Relaxed structures: P42/mnm GeO2(100) on I41/a BaWO4(101)

6 cells of GeO2(100) on 2 of BaWO4(101), with [001] along [010]; the film is strained by +4.2% and −2.5% in the plane and −0.9% along its normal. The learned potential PET-MAD placed the film on the substrate, for up to three pairs of terminations. DFT then relaxed up to 6 Å on each side of the interface, with the rest of the substrate held and the rest of the film rigid, and the same atoms of each slab alone.

The strained slab of P42/mnm GeO2(100) alone (48 Ge and 96 O atoms), relaxed in r2SCAN+rVV10:
144
Lattice="5.609 0 0 0 13.7558 0 0 0 30.24" pbc="T T F"
O 1.412 1.138 6.519
O 4.217 1.139 6.52
O 1.41 5.723 6.52
O 4.215 5.723 6.52
O 1.417 10.309 6.52
O 4.221 10.31 6.52
Ge 0.01 0.641 7.517
Ge 2.814 0.641 7.517
Ge 0.009 5.225 7.518
Ge 2.813 5.226 7.518
Ge 0.014 9.812 7.518
Ge 2.819 9.811 7.517
O 1.411 4.158 8.319
O 4.215 4.158 8.319
O 1.417 8.744 8.318
O 4.222 8.745 8.32
O 1.413 13.331 8.32
O 4.216 13.331 8.32
O 0.009 1.956 8.819
O 2.814 1.955 8.819
O 0.013 6.542 8.818
O 2.817 6.542 8.819
O 0.011 11.128 8.819
O 2.817 11.127 8.818
Ge 1.412 2.855 9.675
Ge 4.216 2.855 9.675
Ge 1.415 7.441 9.675
Ge 4.22 7.44 9.675
Ge 1.414 12.026 9.675
Ge 4.218 12.027 9.675
O 0.009 3.681 10.57
O 2.814 3.682 10.569
O 0.012 8.267 10.57
O 2.818 8.268 10.569
O 0.012 12.852 10.571
O 2.816 12.854 10.569
O 1.417 1.39 10.959
O 4.222 1.389 10.958
O 1.418 5.974 10.959
O 4.221 5.974 10.958
O 1.417 10.562 10.961
O 4.222 10.56 10.959
Ge 0.015 0.559 11.852
Ge 2.819 0.559 11.852
Ge 0.015 5.145 11.852
Ge 2.819 5.145 11.852
Ge 0.015 9.73 11.852
Ge 2.819 9.73 11.852
O 1.417 4.32 12.753
O 4.222 4.32 12.753
O 1.417 8.905 12.753
O 4.222 8.905 12.753
O 1.417 13.491 12.753
O 4.222 13.491 12.753
O 0.015 2.028 13.129
O 2.82 2.028 13.129
O 0.015 6.613 13.129
O 2.82 6.613 13.129
O 0.015 11.198 13.129
O 2.82 11.198 13.129
Ge 1.417 2.852 14.032
Ge 4.222 2.852 14.032
Ge 1.417 7.437 14.032
Ge 4.222 7.437 14.032
Ge 1.417 12.023 14.032
Ge 4.222 12.023 14.032
O 0.015 3.677 14.932
O 2.819 3.677 14.932
O 0.015 8.262 14.932
O 2.819 8.262 14.932
O 0.015 12.848 14.932
O 2.819 12.848 14.932
O 1.417 1.384 15.309
O 4.222 1.384 15.309
O 1.417 5.97 15.309
O 4.222 5.97 15.309
O 1.417 10.555 15.309
O 4.222 10.555 15.309
Ge 0.015 0.559 16.21
Ge 2.819 0.559 16.21
Ge 0.015 5.145 16.21
Ge 2.819 5.145 16.21
Ge 0.015 9.73 16.21
Ge 2.819 9.73 16.21
O 1.417 4.32 17.111
O 4.222 4.32 17.111
O 1.417 8.905 17.111
O 4.222 8.905 17.111
O 1.417 13.491 17.111
O 4.222 13.491 17.111
O 0.015 2.028 17.487
O 2.82 2.028 17.487
O 0.015 6.613 17.487
O 2.82 6.613 17.487
O 0.015 11.198 17.487
O 2.82 11.198 17.487
Ge 1.417 2.852 18.39
Ge 4.222 2.852 18.39
Ge 1.417 7.437 18.39
Ge 4.222 7.437 18.39
Ge 1.417 12.023 18.39
Ge 4.222 12.023 18.39
O 0.015 3.68 19.286
O 2.819 3.68 19.286
O 0.015 8.266 19.286
O 2.819 8.266 19.286
O 0.015 12.851 19.286
O 2.819 12.851 19.286
O 1.417 1.388 19.68
O 4.222 1.388 19.68
O 1.417 5.973 19.68
O 4.222 5.973 19.68
O 1.417 10.559 19.68
O 4.222 10.559 19.68
Ge 0.015 0.562 20.571
Ge 2.819 0.562 20.571
Ge 0.015 5.147 20.571
Ge 2.819 5.147 20.571
Ge 0.015 9.732 20.571
Ge 2.819 9.732 20.571
O 1.416 4.247 21.43
O 4.221 4.247 21.43
O 1.416 8.832 21.43
O 4.221 8.832 21.43
O 1.416 13.417 21.43
O 4.221 13.417 21.43
O 0.015 1.863 21.933
O 2.82 1.863 21.933
O 0.015 6.448 21.933
O 2.82 6.448 21.933
O 0.015 11.034 21.933
O 2.82 11.034 21.933
Ge 1.415 2.929 22.731
Ge 4.22 2.929 22.731
Ge 1.415 7.514 22.731
Ge 4.22 7.514 22.731
Ge 1.415 12.099 22.731
Ge 4.22 12.099 22.731
O 0.012 3.427 23.731
O 2.817 3.427 23.731
O 0.012 8.012 23.731
O 2.817 8.012 23.731
O 0.012 12.597 23.731
O 2.817 12.597 23.731
